Relaxed structures: I4/mcm Mo5Si3(110) on Fm-3m GeTe(110)

3 cells of Mo5Si3(110) on 4 of GeTe(110), with [1-11] along [1-1-2]; the film is strained by +0.8% and −0.8% in the plane and +0.1% along its normal. The learned potential PET-MAD placed the film on the substrate, for up to three pairs of terminations. DFT then relaxed up to 6 Å on each side of the interface, with the rest of the substrate held and the rest of the film rigid, and the same atoms of each slab alone.

The interface (44 Ge, 60 Mo, 36 Si and 44 Te atoms), relaxed in r2SCAN+rVV10:
184
Lattice="4.2036 5.9447 0 -12.6107 5.9447 0 0 0 50.4" pbc="T T F"
Te -4.201 2.885 7.259
Te 0.002 2.885 7.259
Te -8.405 8.83 7.259
Te -4.201 8.83 7.259
Ge 0.003 0.172 7.552
Ge -8.404 6.117 7.552
Ge -4.2 6.117 7.552
Ge 0.003 6.117 7.552
Ge -6.302 3.04 9.146
Ge -2.098 3.04 9.146
Ge 2.106 3.04 9.146
Ge -6.302 8.985 9.146
Te -10.506 5.878 9.389
Te -6.303 5.878 9.389
Te -2.099 5.878 9.389
Te 2.104 5.878 9.389
Te -4.204 2.919 11.589
Te 0 2.919 11.589
Te -8.407 8.864 11.589
Te -4.204 8.864 11.589
Ge 0.002 0.193 11.672
Ge -8.405 6.138 11.672
Ge -4.202 6.138 11.672
Ge 0.002 6.138 11.672
Ge -6.305 2.972 13.625
Ge -2.102 2.972 13.625
Ge 2.102 2.972 13.625
Te -10.509 5.945 13.625
Te -6.305 5.945 13.625
Te -2.102 5.945 13.625
Te 2.102 5.945 13.625
Ge -6.305 8.917 13.625
Ge 0 0 15.727
Te -4.204 2.972 15.727
Te 0 2.972 15.727
Ge -8.407 5.945 15.727
Ge -4.204 5.945 15.727
Ge 0 5.945 15.727
Te -8.407 8.917 15.727
Te -4.204 8.917 15.727
Ge -6.305 2.972 17.829
Ge -2.102 2.972 17.829
Ge 2.102 2.972 17.829
Te -10.509 5.945 17.829
Te -6.305 5.945 17.829
Te -2.102 5.945 17.829
Te 2.102 5.945 17.829
Ge -6.305 8.917 17.829
Ge 0 0 19.93
Te -4.204 2.972 19.93
Te 0 2.972 19.93
Ge -8.407 5.945 19.93
Ge -4.204 5.945 19.93
Ge 0 5.945 19.93
Te -8.407 8.917 19.93
Te -4.204 8.917 19.93
Ge -6.305 2.972 22.032
Ge -2.102 2.972 22.032
Ge 2.102 2.972 22.032
Te -10.509 5.945 22.032
Te -6.305 5.945 22.032
Te -2.102 5.945 22.032
Te 2.102 5.945 22.032
Ge -6.305 8.917 22.032
Te 0.026 2.944 24.124
Te -4.201 2.928 24.216
Ge -8.648 6.011 24.242
Te -4.203 8.884 24.185
Ge -0.091 0.091 24.344
Ge -4.152 5.991 24.271
Ge -0.081 5.96 24.341
Te -8.393 8.902 24.291
Ge -6.343 3.066 26.087
Ge -2.145 3.112 26.097
Ge 2.1 3.202 26.146
Te -6.359 5.87 26.112
Te 2.01 5.958 26.247
Ge -6.294 9.134 26.196
Te -10.533 5.949 26.303
Te -2.128 5.886 26.349
Te -4.048 2.975 28.302
Te -8.452 9.21 28.412
Ge -5.6 5.63 28.639
Ge -0.372 0.616 28.742
Te 0.306 3.245 29.143
Te -3.9 8.935 29.183
Ge -9.711 5.444 29.48
Ge -1.474 5.546 29.476
Mo -2.273 3.139 30.51
Mo -7.277 5.336 30.586
Si 2.174 6.235 30.564
Mo -0.239 7.464 30.607
Si -7.485 8.077 30.636
Mo -7.809 10.943 30.562
Si -4.748 4.259 30.739
Mo -5.089 6.95 30.672
Mo -10.005 9.339 30.707
Mo 0.039 1.654 31.606
Mo 0.299 4.832 31.582
Mo -2.47 8.762 31.62
Mo -5.552 9.528 31.58
Mo -2.753 5.608 31.682
Mo -9.541 6.823 31.657
Mo -2.626 1.243 32.914
Si -1.448 3.557 32.922
Mo 2.942 5.205 32.91
Si -11.298 5.557 32.946
Mo -8.215 9.17 32.95
Si 1.769 2.894 32.99
Mo -4.035 3.241 33.004
Si -8.013 4.874 32.953
Mo -5.445 5.205 33.02
Si -0.994 6.86 32.962
Mo -6.861 7.192 33.013
Si -4.275 7.53 32.97
Mo 0.033 1.654 34.294
Mo 0.262 4.81 34.296
Mo -2.764 5.617 34.304
Mo -9.538 6.798 34.302
Mo -2.523 8.753 34.297
Mo -5.545 9.593 34.282
Si 2.258 6.203 35.218
Mo -2.23 3.038 35.339
Si -4.753 4.219 35.267
Mo -0.246 7.372 35.345
Si -7.544 8.197 35.256
Mo -10.047 9.371 35.34
Mo -7.832 10.973 35.34
Mo -7.269 5.393 35.369
Mo -5.031 7.012 35.356
Si 0.162 3.231 36.357
Si -9.646 5.213 36.357
Si -1.24 5.212 36.36
Si -11.049 7.194 36.36
Si -2.641 7.194 36.357
Si -4.043 9.175 36.36
Mo -0.824 1.048 37.363
Mo -5.859 3.429 37.361
Mo -3.627 5.011 37.363
Mo 1.147 5.411 37.361
Mo -8.662 7.392 37.361
Mo -6.429 8.974 37.363
Si -3.34 2.24 37.483
Si -6.143 6.203 37.483
Si -8.945 10.166 37.483
Mo 1.688 2.824 38.395
Mo -1.363 3.636 38.398
Mo -8.12 4.806 38.395
Mo -11.171 5.618 38.398
Mo -1.114 6.787 38.395
Mo -4.166 7.599 38.398
Mo -2.64 1.25 39.746
Mo -4.04 3.228 39.747
Mo -5.442 5.213 39.746
Mo 2.966 5.209 39.747
Mo -6.842 7.191 39.747
Mo -8.245 9.176 39.746
Si -0.045 1.593 39.759
Si 0.375 4.863 39.759
Si -2.847 5.556 39.759
Si -9.433 6.845 39.759
Si -2.427 8.826 39.759
Si -5.649 9.519 39.759
Mo 1.721 2.844 41.136
Mo -1.389 3.615 41.136
Mo -8.087 4.825 41.136
Mo -11.197 5.597 41.136
Mo -1.081 6.807 41.136
Mo -4.191 7.579 41.136
Mo -0.828 1.037 42.119
Si -3.334 2.235 42.132
Mo -5.836 3.439 42.117
Mo -3.631 5 42.119
Mo 1.17 5.42 42.117
Si -6.136 6.199 42.132
Mo -8.638 7.402 42.117
Mo -6.433 8.963 42.119
Si -8.939 10.162 42.132
Si 0.166 3.229 43.144
Si -9.643 5.21 43.144
Si -1.231 5.214 43.143
Si -11.039 7.196 43.143
Si -2.637 7.192 43.144
Si -4.033 9.177 43.143

The strained slab of I4/mcm Mo5Si3(110) alone (60 Mo and 36 Si atoms), relaxed in r2SCAN+rVV10:
96
Lattice="4.2036 5.9447 0 -12.6107 5.9447 0 0 0 25.6" pbc="T T F"
Si -4.751 4.224 6.459
Si 2.255 6.205 6.46
Si -7.553 8.187 6.459
Mo -2.348 2.949 6.694
Mo -7.156 5.498 6.693
Mo -5.151 6.911 6.694
Mo -0.149 7.479 6.693
Mo -9.959 9.46 6.693
Mo -7.954 10.874 6.694
Mo 0.025 1.615 7.606
Mo 0.282 4.851 7.606
Mo -2.778 5.578 7.607
Mo -9.526 6.833 7.606
Mo -2.52 8.814 7.606
Mo -5.581 9.541 7.607
Mo -2.631 1.245 8.927
Si 1.766 2.899 8.906
Mo -4.069 3.24 8.927
Si -1.459 3.567 8.905
Si -8.042 4.88 8.905
Mo -5.433 5.208 8.927
Mo 2.937 5.221 8.927
Si -11.268 5.549 8.905
Si -1.037 6.862 8.905
Mo -6.872 7.203 8.927
Si -4.262 7.53 8.905
Mo -8.236 9.171 8.927
Mo 0.04 1.652 10.232
Mo 0.266 4.814 10.233
Mo -2.763 5.615 10.232
Mo -9.543 6.795 10.233
Mo -2.537 8.777 10.233
Mo -5.565 9.578 10.232
Si -4.751 4.224 11.207
Si 2.254 6.205 11.207
Si -7.554 8.187 11.207
Mo -2.221 3.045 11.287
Mo -7.283 5.402 11.288
Mo -5.023 7.008 11.287
Mo -0.277 7.383 11.288
Mo -10.085 9.365 11.288
Mo -7.826 10.971 11.287
Si 0.152 3.233 12.304
Si -9.656 5.215 12.304
Si -1.25 5.214 12.307
Si -11.059 7.196 12.307
Si -2.65 7.197 12.304
Si -4.053 9.177 12.307
Mo -0.834 1.05 13.31
Mo -5.869 3.431 13.308
Mo -3.637 5.013 13.31
Mo 1.137 5.413 13.308
Mo -8.671 7.394 13.308
Mo -6.439 8.976 13.31
Si -3.35 2.242 13.43
Si -6.152 6.205 13.43
Si -8.955 10.168 13.43
Mo 1.678 2.826 14.342
Mo -1.373 3.638 14.345
Mo -8.13 4.808 14.342
Mo -11.181 5.62 14.345
Mo -1.124 6.789 14.342
Mo -4.175 7.601 14.345
Mo -2.65 1.252 15.694
Si -0.054 1.595 15.707
Mo -4.05 3.23 15.695
Si 0.365 4.865 15.707
Mo -5.452 5.215 15.694
Mo 2.956 5.211 15.695
Si -2.857 5.558 15.707
Si -9.443 6.847 15.707
Mo -6.852 7.193 15.695
Si -2.437 8.828 15.707
Mo -8.255 9.178 15.694
Si -5.659 9.521 15.707
Mo 1.711 2.846 17.083
Mo -1.398 3.618 17.084
Mo -8.097 4.827 17.083
Mo -11.207 5.599 17.084
Mo -1.091 6.809 17.083
Mo -4.201 7.581 17.084
Mo -0.838 1.039 18.067
Si -3.344 2.237 18.079
Mo -5.846 3.441 18.065
Mo -3.64 5.002 18.067
Mo 1.16 5.422 18.065
Si -6.146 6.201 18.079
Mo -8.648 7.404 18.065
Mo -6.443 8.965 18.067
Si -8.949 10.164 18.079
Si 0.156 3.231 19.092
Si -9.652 5.213 19.092
Si -1.24 5.216 19.09
Si -11.049 7.198 19.09
Si -2.647 7.194 19.092
Si -4.043 9.179 19.09

The interface (44 Ge, 60 Mo, 36 Si and 44 Te atoms), relaxed in r2SCAN+rVV10:
184
Lattice="4.2036 5.9447 0 -12.6107 5.9447 0 0 0 50.4" pbc="T T F"
Te -4.201 2.885 7.144
Te 0.002 2.885 7.144
Te -8.405 8.83 7.144
Te -4.201 8.83 7.144
Ge 0.003 0.172 7.437
Ge -8.404 6.117 7.437
Ge -4.2 6.117 7.437
Ge 0.003 6.117 7.437
Ge -6.302 3.04 9.031
Ge -2.098 3.04 9.031
Ge 2.106 3.04 9.031
Ge -6.302 8.985 9.031
Te -10.506 5.878 9.273
Te -6.303 5.878 9.273
Te -2.099 5.878 9.273
Te 2.104 5.878 9.273
Te -4.204 2.919 11.474
Te 0 2.919 11.474
Te -8.407 8.864 11.474
Te -4.204 8.864 11.474
Ge 0.002 0.193 11.557
Ge -8.405 6.138 11.557
Ge -4.202 6.138 11.557
Ge 0.002 6.138 11.557
Ge -6.305 2.972 13.51
Ge -2.102 2.972 13.51
Ge 2.102 2.972 13.51
Te -10.509 5.945 13.51
Te -6.305 5.945 13.51
Te -2.102 5.945 13.51
Te 2.102 5.945 13.51
Ge -6.305 8.917 13.51
Ge 0 0 15.611
Te -4.204 2.972 15.611
Te 0 2.972 15.611
Ge -8.407 5.945 15.611
Ge -4.204 5.945 15.611
Ge 0 5.945 15.611
Te -8.407 8.917 15.611
Te -4.204 8.917 15.611
Ge -6.305 2.972 17.713
Ge -2.102 2.972 17.713
Ge 2.102 2.972 17.713
Te -10.509 5.945 17.713
Te -6.305 5.945 17.713
Te -2.102 5.945 17.713
Te 2.102 5.945 17.713
Ge -6.305 8.917 17.713
Ge 0 0 19.815
Te -4.204 2.972 19.815
Te 0 2.972 19.815
Ge -8.407 5.945 19.815
Ge -4.204 5.945 19.815
Ge 0 5.945 19.815
Te -8.407 8.917 19.815
Te -4.204 8.917 19.815
Ge -6.305 2.972 21.917
Ge -2.102 2.972 21.917
Ge 2.102 2.972 21.917
Te -10.509 5.945 21.917
Te -6.305 5.945 21.917
Te -2.102 5.945 21.917
Te 2.102 5.945 21.917
Ge -6.305 8.917 21.917
Ge -4.34 6.017 23.941
Te -4.175 2.945 24.034
Te -0.032 2.956 23.99
Ge 0.197 6.04 24.01
Te -8.426 8.907 23.972
Te -4.225 8.911 24.046
Ge -8.655 6.042 24.068
Ge -0.023 0.074 24.251
Ge 1.975 3.106 25.844
Ge -6.229 9.15 26.004
Te -6.271 5.907 26.111
Te 2.087 5.92 26.128
Te -10.521 5.984 26.149
Ge -2.26 2.896 26.251
Ge -6.165 3.03 26.305
Te -2.014 5.868 26.359
Ge -4.237 6.402 27.78
Te 0.06 2.815 28.15
Te -4.217 9.047 28.132
Te -8.63 8.984 28.15
Te -4.184 2.873 28.355
Ge -0.765 5.367 28.82
Ge -7.468 6.61 29.166
Ge -8.558 11.372 29.737
Si -1.634 1.482 29.925
Si -4.276 5.173 29.858
Si -6.937 9.18 30.021
Mo 0.236 7.051 30.661
Mo 0.866 1.678 30.825
Si -9.301 6.298 30.865
Si -2.213 8.221 30.949
Mo -9.545 9.116 30.898
Mo -4.608 9.401 30.904
Si 0.57 4.359 30.965
Mo -6.628 5.073 30.966
Mo -2.015 5.46 31.005
Mo -7.025 10.943 31.841
Mo -1.43 2.956 31.922
Mo -4.395 3.66 31.92
Mo 2.53 5.69 31.913
Mo -4.261 6.904 31.91
Mo -7.233 7.613 31.881
Si 0.122 1.012 33.216
Si -3.185 1.649 33.188
Mo -8.556 5.301 33.2
Mo -9.906 7.296 33.225
Si -5.526 8.949 33.238
Si -8.739 9.607 33.234
Mo 1.267 3.331 33.27
Si -2.724 4.977 33.313
Mo -0.13 5.294 33.267
Si -5.971 5.619 33.292
Mo -1.542 7.279 33.281
Mo -2.923 9.245 33.286
Mo -1.435 2.913 34.59
Mo -4.455 3.704 34.578
Mo 2.57 5.72 34.585
Mo -4.232 6.896 34.57
Mo -7.234 7.695 34.594
Mo -7.026 10.849 34.592
Si 0.569 4.32 35.539
Si -9.228 6.29 35.508
Mo 0.857 1.546 35.647
Mo -6.717 5.106 35.647
Mo -1.945 5.509 35.647
Mo 0.289 7.087 35.647
Si -2.232 8.273 35.551
Mo -9.519 9.069 35.647
Mo -4.747 9.473 35.647
Si -1.531 1.346 36.648
Si -4.333 5.309 36.648
Si -7.135 9.272 36.648
Si -2.933 3.326 36.651
Si -5.735 7.29 36.651
Si -8.537 11.253 36.651
Mo -5.319 3.125 37.654
Mo -0.546 3.525 37.652
Mo 1.687 5.107 37.654
Mo -10.354 5.506 37.652
Mo -8.122 7.088 37.654
Mo -3.348 7.488 37.652
Si -7.835 4.317 37.774
Si -0.829 6.299 37.774
Si -10.637 8.28 37.774
Mo -0.006 0.937 38.695
Mo -3.053 1.752 38.698
Mo -2.808 4.9 38.695
Mo -5.856 5.716 38.698
Mo -5.611 8.864 38.695
Mo -8.658 9.679 38.698
Si -1.33 3.002 40.036
Mo 1.283 3.32 40.044
Si -4.527 3.648 40.035
Mo -8.525 5.301 40.044
Mo -0.138 5.309 40.041
Si 2.479 5.63 40.035
Si -4.132 6.966 40.036
Mo -9.946 7.291 40.041
Mo -1.519 7.283 40.044
Si -7.329 7.612 40.035
Mo -2.94 9.273 40.041
Si -6.935 10.929 40.036
Mo -0.033 1.023 41.42
Mo -3.018 1.664 41.416
Mo -2.836 4.986 41.42
Mo -5.82 5.627 41.416
Mo -5.638 8.95 41.42
Mo -8.623 9.59 41.416
Mo -5.288 3.097 42.346
Mo -0.553 3.545 42.347
Mo 1.718 5.079 42.346
Mo -10.361 5.527 42.347
Mo -8.09 7.06 42.346
Mo -3.355 7.508 42.347
Si -7.825 4.309 42.407
Si -0.819 6.29 42.407
Si -10.627 8.272 42.407
Si -2.921 3.323 43.296
Si -5.723 7.286 43.296
Si -8.525 11.249 43.296

The strained slab of I4/mcm Mo5Si3(110) alone (60 Mo and 36 Si atoms), relaxed in r2SCAN+rVV10:
96
Lattice="4.2036 5.9447 0 -12.6107 5.9447 0 0 0 26.88" pbc="T T F"
Si -1.522 1.314 6.79
Si -4.324 5.277 6.79
Si -7.126 9.241 6.79
Si 0.58 4.287 7.608
Si -9.229 6.268 7.608
Si -2.223 8.25 7.608
Mo 0.841 1.528 7.783
Mo -6.688 5.064 7.783
Mo -1.961 5.491 7.783
Mo 0.318 7.045 7.783
Mo -9.49 9.027 7.783
Mo -4.764 9.454 7.783
Mo -1.49 2.985 8.671
Mo -4.356 3.606 8.67
Mo 2.65 5.587 8.67
Mo -4.292 6.949 8.671
Mo -7.159 7.569 8.67
Mo -7.094 10.912 8.671
Mo 1.249 3.301 10.022
Mo -8.559 5.282 10.022
Mo -0.088 5.272 10.022
Mo -9.897 7.254 10.022
Mo -1.553 7.264 10.022
Mo -2.891 9.235 10.022
Si 0.092 1.004 10.068
Si -3.135 1.624 10.068
Si -2.711 4.967 10.068
Si -5.937 5.587 10.068
Si -5.513 8.931 10.068
Si -8.74 9.55 10.068
Mo -1.404 2.902 11.367
Mo -4.441 3.689 11.367
Mo 2.565 5.67 11.367
Mo -4.207 6.865 11.367
Mo -7.244 7.652 11.367
Mo -7.009 10.828 11.367
Si 0.58 4.286 12.321
Si -9.228 6.268 12.321
Si -2.222 8.249 12.321
Mo 0.864 1.515 12.434
Mo -6.71 5.075 12.434
Mo -1.938 5.479 12.434
Mo 0.296 7.057 12.434
Mo -9.512 9.038 12.434
Mo -4.74 9.442 12.434
Si -1.523 1.315 13.435
Si -2.926 3.296 13.439
Si -4.326 5.278 13.435
Si -5.728 7.259 13.439
Si -7.128 9.241 13.435
Si -8.53 11.222 13.439
Mo -5.312 3.094 14.441
Mo -0.539 3.494 14.439
Mo 1.694 5.076 14.441
Mo -10.347 5.476 14.439
Mo -8.114 7.058 14.441
Mo -3.341 7.457 14.439
Si -7.828 4.286 14.561
Si -0.822 6.268 14.561
Si -10.63 8.25 14.561
Mo 0.001 0.906 15.482
Mo -3.046 1.722 15.486
Mo -2.801 4.87 15.482
Mo -5.849 5.685 15.486
Mo -5.603 8.833 15.482
Mo -8.651 9.648 15.486
Si -1.323 2.972 16.823
Mo 1.291 3.289 16.832
Si -4.52 3.618 16.822
Mo -8.518 5.271 16.832
Mo -0.131 5.278 16.828
Si 2.486 5.599 16.822
Si -4.125 6.935 16.823
Mo -9.939 7.26 16.828
Mo -1.512 7.252 16.832
Si -7.322 7.581 16.822
Mo -2.933 9.242 16.828
Si -6.928 10.898 16.823
Mo -0.026 0.992 18.207
Mo -3.01 1.633 18.204
Mo -2.829 4.956 18.207
Mo -5.813 5.596 18.204
Mo -5.631 8.919 18.207
Mo -8.615 9.559 18.204
Mo -5.28 3.066 19.133
Mo -0.546 3.514 19.134
Mo 1.726 5.048 19.133
Mo -10.354 5.496 19.134
Mo -8.083 7.029 19.133
Mo -3.348 7.477 19.134
Si -7.817 4.278 19.194
Si -0.811 6.26 19.194
Si -10.62 8.241 19.194
Si -2.913 3.292 20.083
Si -5.716 7.255 20.083
Si -8.518 11.219 20.083

The interface (44 Ge, 60 Mo, 36 Si and 44 Te atoms), relaxed in r2SCAN+rVV10:
184
Lattice="4.2036 5.9447 0 -12.6107 5.9447 0 0 0 50.4" pbc="T T F"
Te -4.201 2.885 7.182
Te 0.002 2.885 7.182
Te -8.405 8.83 7.182
Te -4.201 8.83 7.182
Ge 0.003 0.172 7.475
Ge -8.404 6.117 7.475
Ge -4.2 6.117 7.475
Ge 0.003 6.117 7.475
Ge -6.302 3.04 9.069
Ge -2.098 3.04 9.069
Ge 2.106 3.04 9.069
Ge -6.302 8.985 9.069
Te -10.506 5.878 9.311
Te -6.303 5.878 9.311
Te -2.099 5.878 9.311
Te 2.104 5.878 9.311
Te -4.204 2.919 11.512
Te 0 2.919 11.512
Te -8.407 8.864 11.512
Te -4.204 8.864 11.512
Ge 0.002 0.193 11.595
Ge -8.405 6.138 11.595
Ge -4.202 6.138 11.595
Ge 0.002 6.138 11.595
Ge -6.305 2.972 13.548
Ge -2.102 2.972 13.548
Ge 2.102 2.972 13.548
Te -10.509 5.945 13.548
Te -6.305 5.945 13.548
Te -2.102 5.945 13.548
Te 2.102 5.945 13.548
Ge -6.305 8.917 13.548
Ge 0 0 15.65
Te -4.204 2.972 15.65
Te 0 2.972 15.65
Ge -8.407 5.945 15.65
Ge -4.204 5.945 15.65
Ge 0 5.945 15.65
Te -8.407 8.917 15.65
Te -4.204 8.917 15.65
Ge -6.305 2.972 17.751
Ge -2.102 2.972 17.751
Ge 2.102 2.972 17.751
Te -10.509 5.945 17.751
Te -6.305 5.945 17.751
Te -2.102 5.945 17.751
Te 2.102 5.945 17.751
Ge -6.305 8.917 17.751
Ge 0 0 19.853
Te -4.204 2.972 19.853
Te 0 2.972 19.853
Ge -8.407 5.945 19.853
Ge -4.204 5.945 19.853
Ge 0 5.945 19.853
Te -8.407 8.917 19.853
Te -4.204 8.917 19.853
Ge -6.305 2.972 21.955
Ge -2.102 2.972 21.955
Ge 2.102 2.972 21.955
Te -10.509 5.945 21.955
Te -6.305 5.945 21.955
Te -2.102 5.945 21.955
Te 2.102 5.945 21.955
Ge -6.305 8.917 21.955
Te -4.207 2.941 23.973
Te -8.401 8.897 23.982
Ge -8.311 6.068 24.073
Te -0.007 2.95 24.177
Ge -4.341 5.966 24.161
Ge 0.015 6.032 24.201
Te -4.261 8.888 24.204
Ge 0.016 0.067 24.261
Ge -6.295 3.131 26.015
Ge 2.167 3.176 26.082
Te -6.346 5.896 26.082
Ge -6.318 9.069 26.143
Ge -2.113 3.132 26.161
Te 2.089 5.934 26.164
Te -10.479 5.921 26.272
Te -2.07 5.926 26.296
Te 0.015 2.949 28.004
Te -4.178 8.98 28.067
Ge -12.312 6.124 28.375
Ge -0.293 5.853 28.498
Ge -4.445 6.365 28.801
Te -4.137 2.699 29.269
Te -8.677 9.143 29.295
Ge -6.986 6.455 29.5
Si -0.12 2.967 30.637
Si -1.529 4.966 30.559
Si -11.299 6.891 30.557
Si -9.919 4.973 30.697
Si -2.935 6.915 30.67
Si -4.348 8.971 30.654
Mo -2.531 2.79 31.585
Si 1.972 5.931 31.636
Mo -0.522 7.16 31.634
Mo -10.323 9.066 31.596
Si -5.085 4.037 31.652
Mo -7.564 5.188 31.69
Mo -5.344 6.778 31.66
Si -7.814 7.902 31.698
Mo -8.126 10.647 31.664
Mo -0.278 1.328 32.593
Mo 0.011 4.606 32.609
Mo -3.065 5.311 32.632
Mo -2.793 8.55 32.633
Mo -9.82 6.563 32.682
Mo -5.887 9.317 32.697
Si 1.464 2.654 33.998
Mo -4.346 2.975 33.976
Si -1.744 3.301 33.995
Si -8.3 4.612 34.036
Mo -5.717 4.958 34.04
Mo 2.651 4.957 33.994
Si -1.307 6.59 34.009
Mo -7.154 6.934 34.027
Mo 1.277 6.934 33.985
Si -4.545 7.253 34.015
Mo -8.539 8.917 34.01
Si -7.388 11.25 34.033
Mo -0.247 1.405 35.347
Mo -0.029 4.545 35.352
Mo -3.032 5.352 35.353
Mo -9.845 6.536 35.357
Mo -2.825 8.506 35.353
Mo -5.849 9.316 35.365
Si -5.041 3.962 36.29
Si 1.965 5.944 36.29
Si -7.844 7.925 36.29
Mo -2.521 2.77 36.409
Mo -7.558 5.155 36.409
Mo -5.324 6.733 36.409
Mo -0.552 7.137 36.409
Mo -10.36 9.118 36.409
Mo -8.126 10.696 36.409
Si -0.137 2.973 37.411
Si -9.946 4.954 37.411
Si -1.539 4.954 37.414
Si -11.348 6.935 37.414
Si -2.94 6.936 37.411
Si -4.342 8.917 37.414
Mo -1.12 0.789 38.417
Mo -6.157 3.173 38.416
Mo -3.922 4.752 38.417
Mo 0.849 5.154 38.416
Mo -8.959 7.136 38.416
Mo -6.725 8.715 38.417
Si -3.639 1.984 38.502
Si -6.441 5.947 38.502
Si -9.244 9.91 38.502
Mo 1.396 2.57 39.461
Mo -1.664 3.375 39.466
Mo -8.412 4.551 39.461
Mo -1.407 6.533 39.461
Mo -4.466 7.338 39.466
Mo -7.269 11.301 39.466
Si -0.336 1.345 40.797
Mo -4.33 2.963 40.795
Si 0.07 4.6 40.799
Mo 2.675 4.944 40.795
Mo -5.746 4.962 40.791
Si -3.138 5.308 40.797
Si -9.738 6.582 40.799
Mo -7.133 6.926 40.795
Mo 1.26 6.944 40.791
Si -2.732 8.563 40.799
Mo -8.549 8.925 40.791
Si -5.94 9.271 40.797
Mo 1.446 2.602 42.14
Mo -1.704 3.34 42.139
Mo -8.363 4.584 42.14
Mo -1.357 6.565 42.14
Mo -4.507 7.303 42.139
Mo -7.309 11.266 42.139
Mo -1.223 0.707 43.001
Mo -6.041 3.248 43.006
Mo -4.025 4.67 43.001
Mo 0.965 5.23 43.006
Mo -8.844 7.211 43.006
Mo -6.828 8.633 43.001
Si -3.631 1.977 43.21
Si -6.433 5.94 43.21
Si -9.235 9.903 43.21

The strained slab of I4/mcm Mo5Si3(110) alone (60 Mo and 36 Si atoms), relaxed in r2SCAN+rVV10:
96
Lattice="4.2036 5.9447 0 -12.6107 5.9447 0 0 0 25.6" pbc="T T F"
Si -1.54 4.959 6.544
Si -11.348 6.941 6.543
Si -4.343 8.922 6.543
Si -0.138 2.978 6.565
Si -9.947 4.96 6.565
Si -2.941 6.941 6.565
Si -5.043 3.968 7.478
Si 1.963 5.95 7.478
Si -7.846 7.931 7.478
Mo -2.562 2.772 7.559
Mo -7.524 5.165 7.559
Mo -5.364 6.735 7.559
Mo -0.518 7.146 7.559
Mo -10.326 9.128 7.559
Mo -8.167 10.698 7.559
Mo -0.281 1.368 8.554
Mo 0.003 4.587 8.554
Mo -3.083 5.331 8.554
Mo -9.806 6.569 8.554
Mo -2.8 8.55 8.554
Mo -5.886 9.294 8.554
Si 1.494 2.649 9.893
Mo -4.362 2.991 9.888
Si -1.773 3.305 9.893
Si -8.315 4.63 9.893
Mo -5.726 4.945 9.888
Mo 2.644 4.972 9.888
Si -1.309 6.612 9.893
Mo 1.28 6.926 9.888
Mo -7.164 6.954 9.888
Si -4.575 7.269 9.893
Mo -8.528 8.908 9.888
Si -7.378 11.232 9.893
Mo -0.243 1.404 11.234
Mo -0.037 4.551 11.235
Mo -3.046 5.367 11.234
Mo -9.845 6.532 11.235
Mo -2.839 8.514 11.235
Mo -5.848 9.33 11.234
Si -5.045 3.967 12.172
Si 1.961 5.949 12.172
Si -7.847 7.931 12.172
Mo -2.525 2.775 12.292
Mo 2.247 3.179 12.292
Mo -7.562 5.16 12.292
Mo -5.327 6.739 12.292
Mo -0.556 7.142 12.292
Mo -8.13 10.702 12.292
Si -0.141 2.978 13.293
Si -9.949 4.96 13.293
Si -1.543 4.959 13.296
Si -11.352 6.941 13.296
Si -2.943 6.941 13.293
Si -4.346 8.922 13.296
Mo -1.124 0.794 14.299
Mo -6.161 3.178 14.298
Mo -3.926 4.757 14.299
Mo 0.845 5.16 14.298
Mo -8.963 7.141 14.298
Mo -6.729 8.721 14.299
Si -3.643 1.989 14.384
Si -6.445 5.952 14.384
Si -9.247 9.916 14.384
Mo 1.392 2.575 15.343
Mo -1.668 3.38 15.348
Mo -8.416 4.557 15.343
Mo -1.41 6.538 15.343
Mo -4.47 7.343 15.348
Mo -7.272 11.307 15.348
Si -0.339 1.35 16.679
Mo -4.334 2.968 16.677
Si 0.067 4.606 16.681
Mo 2.672 4.95 16.677
Mo -5.75 4.968 16.674
Si -3.142 5.313 16.679
Si -9.742 6.587 16.681
Mo -7.137 6.931 16.677
Mo 1.256 6.949 16.674
Si -2.736 8.569 16.681
Mo -8.552 8.931 16.674
Si -5.944 9.277 16.679
Mo 1.442 2.608 18.022
Mo -1.708 3.345 18.021
Mo -8.367 4.589 18.022
Mo -1.361 6.571 18.022
Mo -4.511 7.308 18.021
Mo -7.313 11.272 18.021
Mo -1.227 0.713 18.883
Mo -6.045 3.254 18.888
Mo -4.029 4.676 18.883
Mo 0.961 5.235 18.888
Mo -8.847 7.217 18.888
Mo -6.832 8.639 18.883
Si -3.634 1.982 19.092
Si -6.437 5.945 19.092
Si -9.239 9.908 19.092
